Relaxed surfaces of Ta8Nb3W2 (P-1)

Miller indices refer to the conventional cell with roughly a = 5.5 Å, b = 5.5 Å, c = 8.1 Å, alpha = 104.3°, beta = 90.2°, gamma = 95.2°. A slab's termination, or an adsorbate's site, needn't be the most stable one. Unless it was free, the lattice is the bulk crystal's, which may come from another functional.

A (021) slab (12 Nb, 32 Ta and 8 W atoms), relaxed in RPBE:
52
Lattice="5.4929 0 0 -0.5836 18.3427 0 0 0 22.0276" pbc="T T F"
Ta 2.499 1.344 7.534
Nb 4.945 2.78 7.54
Nb 3.441 11.271 7.516
Ta -0.015 15.524 7.549
Ta 1.922 4.288 7.634
Ta 4.551 5.685 7.585
W 1.466 7.043 7.647
Ta 3.833 8.475 7.622
Ta 0.991 9.794 7.629
Nb 0.378 12.689 7.579
Ta 2.862 14.186 7.619
Ta 4.855 18.315 7.626
W 2.362 16.958 7.711
Ta 0.992 2.073 9.816
Nb 3.479 3.517 9.796
Ta 2.924 6.377 9.84
Ta -0.007 7.754 9.816
Ta 4.878 10.563 9.844
Ta 1.928 11.956 9.772
Nb 4.402 13.396 9.824
Ta 3.937 16.243 9.831
W 0.904 17.635 9.836
Ta 3.915 0.717 9.878
Nb 0.431 4.924 9.876
W 2.426 9.183 9.886
Ta 1.369 14.837 9.881
Ta 1.982 4.204 12.147
W 0.926 9.859 12.141
Ta -0.564 18.324 12.149
W 2.448 1.407 12.191
Ta 4.908 2.798 12.197
Nb 4.443 5.646 12.203
Ta 3.967 8.478 12.183
Ta 3.358 11.288 12.211
Ta 0.428 12.664 12.187
Nb 2.921 14.118 12.152
Nb -0.128 15.524 12.232
Ta 2.359 16.969 12.211
Ta 1.424 7.086 12.256
W 0.99 2.083 14.317
Ta 3.99 0.727 14.402
Ta 0.489 4.855 14.409
Nb 2.973 6.353 14.449
Ta 2.361 9.247 14.399
Ta 5.012 10.566 14.406
W 1.886 11.999 14.381
Ta 4.294 13.356 14.442
Ta 1.43 14.753 14.393
Ta 3.367 3.517 14.479
Nb -0.09 7.77 14.511
Nb 3.899 16.262 14.487
Ta 0.853 17.698 14.494

A (021) slab with O added as an adsorbate (24 Nb, 1 O, 64 Ta and 16 W atoms), relaxed in RPBE with the first 52 atoms held:
105
Lattice="10.9857 0 0 -0.5836 18.3427 0 0 0 22.0276" pbc="T T F"
Ta 2.499 1.344 6.284
Ta 7.992 1.344 6.284
Nb 4.945 2.78 6.29
Nb 10.438 2.78 6.29
Ta 4.551 5.685 6.335
Ta 10.043 5.685 6.335
Nb 3.441 11.271 6.266
Nb 8.934 11.271 6.266
Nb 0.378 12.689 6.329
Nb 5.871 12.689 6.329
Ta -0.015 15.524 6.299
Ta 5.478 15.524 6.299
Ta 1.922 4.288 6.384
Ta 7.415 4.288 6.384
W 1.466 7.043 6.397
W 6.959 7.043 6.397
Ta 3.833 8.475 6.372
Ta 9.326 8.475 6.372
Ta 0.991 9.794 6.379
Ta 6.484 9.794 6.379
Ta 2.862 14.186 6.369
Ta 8.355 14.186 6.369
Ta 4.855 18.315 6.376
Ta 10.347 18.315 6.376
W 2.362 16.958 6.461
W 7.855 16.958 6.461
Nb 3.479 3.517 8.546
Nb 8.972 3.517 8.546
Ta 1.928 11.956 8.522
Ta 7.421 11.956 8.522
Ta 3.915 0.717 8.628
Ta 9.408 0.717 8.628
Ta 0.992 2.073 8.566
Ta 6.485 2.073 8.566
Nb 0.431 4.924 8.626
Nb 5.924 4.924 8.626
Ta 2.924 6.377 8.59
Ta 8.417 6.377 8.59
Ta -0.007 7.754 8.566
Ta 5.486 7.754 8.566
W 2.426 9.183 8.636
W 7.918 9.183 8.636
Ta 4.878 10.563 8.594
Ta 10.37 10.563 8.594
Nb 4.402 13.396 8.574
Nb 9.895 13.396 8.574
Ta 1.369 14.837 8.631
Ta 6.862 14.837 8.631
Ta 3.937 16.243 8.581
Ta 9.43 16.243 8.581
W 0.904 17.635 8.586
W 6.397 17.635 8.586
W 7.957 1.4 10.939
Ta 4.913 2.802 10.948
Ta 10.404 2.809 10.942
Ta 1.991 4.211 10.894
Ta 7.48 4.203 10.894
Nb 9.931 5.649 10.95
Ta 3.967 8.482 10.932
Ta 9.457 8.478 10.928
W 0.922 9.858 10.892
W 6.409 9.857 10.888
Ta 0.424 12.666 10.946
Ta 5.905 12.661 10.937
Nb 2.916 14.122 10.905
Nb 8.406 14.12 10.92
Ta -0.539 18.338 10.908
Ta 4.949 18.327 10.908
W 2.46 1.421 10.962
Nb 4.447 5.649 10.951
Ta 1.423 7.087 11.006
Ta 6.915 7.086 11.004
Ta 3.344 11.289 10.962
Ta 8.838 11.285 10.961
Nb -0.126 15.533 10.984
Nb 5.366 15.522 10.979
Ta 2.368 16.982 10.995
Ta 7.865 16.961 10.965
Ta 9.533 0.728 13.135
W 6.516 2.088 13.07
W 0.979 2.185 13.096
Ta 7.839 9.241 13.147
W 1.862 11.984 13.14
W 7.353 11.976 13.13
Ta 4.067 0.787 13.176
Ta 3.384 3.547 13.235
Ta 8.864 3.522 13.231
Ta 0.487 4.883 13.156
Ta 5.997 4.859 13.156
Nb 2.984 6.365 13.198
Nb 8.462 6.367 13.199
Ta 2.359 9.242 13.151
Ta 10.488 10.541 13.155
Ta 4.99 10.571 13.154
Ta 9.746 13.286 13.158
Ta 4.236 13.375 13.184
Ta 6.888 14.726 13.159
Ta 1.365 14.815 13.232
Nb 3.956 16.296 13.21
Ta 6.409 17.678 13.245
Nb -0.099 7.773 13.265
Nb 5.399 7.771 13.261
Nb 9.448 16.232 13.303
Ta 0.917 17.857 13.324
O 0.344 16.183 14.361

A (021) slab with O added as an adsorbate (24 Nb, 1 O, 64 Ta and 16 W atoms), relaxed in RPBE with the first 52 atoms held:
105
Lattice="10.9857 0 0 -0.5836 18.3427 0 0 0 22.0276" pbc="T T F"
Ta 2.499 1.344 6.284
Ta 7.992 1.344 6.284
Nb 4.945 2.78 6.29
Nb 10.438 2.78 6.29
Ta 4.551 5.685 6.335
Ta 10.043 5.685 6.335
Nb 3.441 11.271 6.266
Nb 8.934 11.271 6.266
Nb 0.378 12.689 6.329
Nb 5.871 12.689 6.329
Ta -0.015 15.524 6.299
Ta 5.478 15.524 6.299
Ta 1.922 4.288 6.384
Ta 7.415 4.288 6.384
W 1.466 7.043 6.397
W 6.959 7.043 6.397
Ta 3.833 8.475 6.372
Ta 9.326 8.475 6.372
Ta 0.991 9.794 6.379
Ta 6.484 9.794 6.379
Ta 2.862 14.186 6.369
Ta 8.355 14.186 6.369
Ta 4.855 18.315 6.376
Ta 10.347 18.315 6.376
W 2.362 16.958 6.461
W 7.855 16.958 6.461
Nb 3.479 3.517 8.546
Nb 8.972 3.517 8.546
Ta 1.928 11.956 8.522
Ta 7.421 11.956 8.522
Ta 3.915 0.717 8.628
Ta 9.408 0.717 8.628
Ta 0.992 2.073 8.566
Ta 6.485 2.073 8.566
Nb 0.431 4.924 8.626
Nb 5.924 4.924 8.626
Ta 2.924 6.377 8.59
Ta 8.417 6.377 8.59
Ta -0.007 7.754 8.566
Ta 5.486 7.754 8.566
W 2.426 9.183 8.636
W 7.918 9.183 8.636
Ta 4.878 10.563 8.594
Ta 10.37 10.563 8.594
Nb 4.402 13.396 8.574
Nb 9.895 13.396 8.574
Ta 1.369 14.837 8.631
Ta 6.862 14.837 8.631
Ta 3.937 16.243 8.581
Ta 9.43 16.243 8.581
W 0.904 17.635 8.586
W 6.397 17.635 8.586
W 2.446 1.392 10.938
W 7.935 1.403 10.942
Ta 4.897 2.8 10.94
Ta 1.957 4.187 10.915
Ta 7.461 4.199 10.9
Ta 9.46 8.477 10.933
W 0.925 9.864 10.908
W 6.427 9.866 10.891
Ta 0.434 12.672 10.934
Ta 5.932 12.668 10.933
Nb 2.928 14.121 10.895
Nb 8.415 14.115 10.899
Ta -0.566 18.317 10.896
Ta 4.929 18.322 10.894
Ta 10.393 2.791 10.969
Nb 4.429 5.642 10.957
Nb 9.932 5.633 10.989
Ta 1.423 7.08 10.997
Ta 6.915 7.087 11.008
Ta 3.976 8.48 10.951
Ta 3.367 11.293 10.958
Ta 8.866 11.287 10.963
Nb -0.126 15.523 10.978
Nb 5.371 15.521 10.979
Ta 2.362 16.962 10.956
Ta 7.85 16.966 10.958
W 0.983 2.004 13.09
W 6.437 2.08 13.066
Ta 5.939 4.876 13.142
Ta 7.886 9.243 13.139
Ta 2.395 9.326 13.116
W 1.9 12.024 13.133
W 7.4 11.998 13.127
Ta 1.442 14.758 13.145
Ta 6.929 14.758 13.144
Ta 3.99 0.712 13.15
Ta 9.475 0.702 13.157
Ta 3.334 3.492 13.211
Ta 8.788 3.457 13.249
Nb 8.44 6.332 13.171
Ta 5.035 10.59 13.154
Ta 10.524 10.606 13.185
Ta 4.315 13.372 13.186
Ta 9.798 13.36 13.187
Nb 3.904 16.251 13.237
Nb 9.382 16.252 13.238
Ta 0.852 17.665 13.245
Ta 6.335 17.697 13.241
Ta 0.423 4.704 13.285
Nb 2.896 6.363 13.273
Nb -0.008 7.702 13.317
Nb 5.446 7.815 13.284
O 1.095 6.305 14.367

A (021) slab with O added as an adsorbate (24 Nb, 1 O, 64 Ta and 16 W atoms), relaxed in RPBE with the first 52 atoms held:
105
Lattice="10.9857 0 0 -0.5836 18.3427 0 0 0 22.0276" pbc="T T F"
Ta 2.499 1.344 6.284
Ta 7.992 1.344 6.284
Nb 4.945 2.78 6.29
Nb 10.438 2.78 6.29
Ta 4.551 5.685 6.335
Ta 10.043 5.685 6.335
Nb 3.441 11.271 6.266
Nb 8.934 11.271 6.266
Nb 0.378 12.689 6.329
Nb 5.871 12.689 6.329
Ta -0.015 15.524 6.299
Ta 5.478 15.524 6.299
Ta 1.922 4.288 6.384
Ta 7.415 4.288 6.384
W 1.466 7.043 6.397
W 6.959 7.043 6.397
Ta 3.833 8.475 6.372
Ta 9.326 8.475 6.372
Ta 0.991 9.794 6.379
Ta 6.484 9.794 6.379
Ta 2.862 14.186 6.369
Ta 8.355 14.186 6.369
Ta 4.855 18.315 6.376
Ta 10.347 18.315 6.376
W 2.362 16.958 6.461
W 7.855 16.958 6.461
Nb 3.479 3.517 8.546
Nb 8.972 3.517 8.546
Ta 1.928 11.956 8.522
Ta 7.421 11.956 8.522
Ta 3.915 0.717 8.628
Ta 9.408 0.717 8.628
Ta 0.992 2.073 8.566
Ta 6.485 2.073 8.566
Nb 0.431 4.924 8.626
Nb 5.924 4.924 8.626
Ta 2.924 6.377 8.59
Ta 8.417 6.377 8.59
Ta -0.007 7.754 8.566
Ta 5.486 7.754 8.566
W 2.426 9.183 8.636
W 7.918 9.183 8.636
Ta 4.878 10.563 8.594
Ta 10.37 10.563 8.594
Nb 4.402 13.396 8.574
Nb 9.895 13.396 8.574
Ta 1.369 14.837 8.631
Ta 6.862 14.837 8.631
Ta 3.937 16.243 8.581
Ta 9.43 16.243 8.581
W 0.904 17.635 8.586
W 6.397 17.635 8.586
W 2.45 1.409 10.941
W 7.948 1.411 10.937
Ta 4.911 2.802 10.942
Ta 10.4 2.796 10.943
Ta 1.983 4.2 10.895
Ta 7.478 4.202 10.894
Nb 9.934 5.64 10.949
Ta 3.962 8.469 10.933
Ta 9.456 8.473 10.93
W 0.913 9.841 10.895
W 6.409 9.861 10.889
Ta 5.926 12.669 10.942
Nb 2.921 14.107 10.932
Nb 8.42 14.124 10.897
Ta -0.554 18.327 10.897
Ta 4.941 18.331 10.897
Nb 4.446 5.64 10.95
Ta 1.42 7.076 11.003
Ta 6.916 7.084 11.003
Ta 3.345 11.269 10.98
Ta 8.84 11.286 10.967
Ta 0.422 12.645 10.955
Nb -0.126 15.524 10.983
Nb 5.374 15.531 10.998
Ta 2.365 16.973 10.97
Ta 7.865 16.973 10.958
Ta 9.493 0.731 13.149
W 0.984 2.092 13.07
W 6.493 2.096 13.067
Ta 7.832 9.251 13.142
Ta 4.992 10.551 13.141
W 1.83 11.858 13.147
W 7.355 12.009 13.127
Ta 3.998 0.752 13.155
Ta 3.371 3.52 13.23
Ta 8.864 3.515 13.228
Ta 0.486 4.846 13.164
Ta 5.984 4.85 13.159
Nb 2.982 6.334 13.193
Nb 8.46 6.354 13.193
Ta 2.344 9.188 13.167
Ta 10.473 10.52 13.173
Ta 9.781 13.339 13.166
Ta 1.446 14.73 13.223
Ta 6.959 14.777 13.153
Nb 9.425 16.265 13.231
Nb 3.952 16.371 13.214
Ta 6.367 17.719 13.249
Nb -0.106 7.728 13.258
Nb 5.415 7.753 13.258
Ta 4.291 13.353 13.254
Ta 0.867 17.716 13.257
O 2.601 13.496 14.369
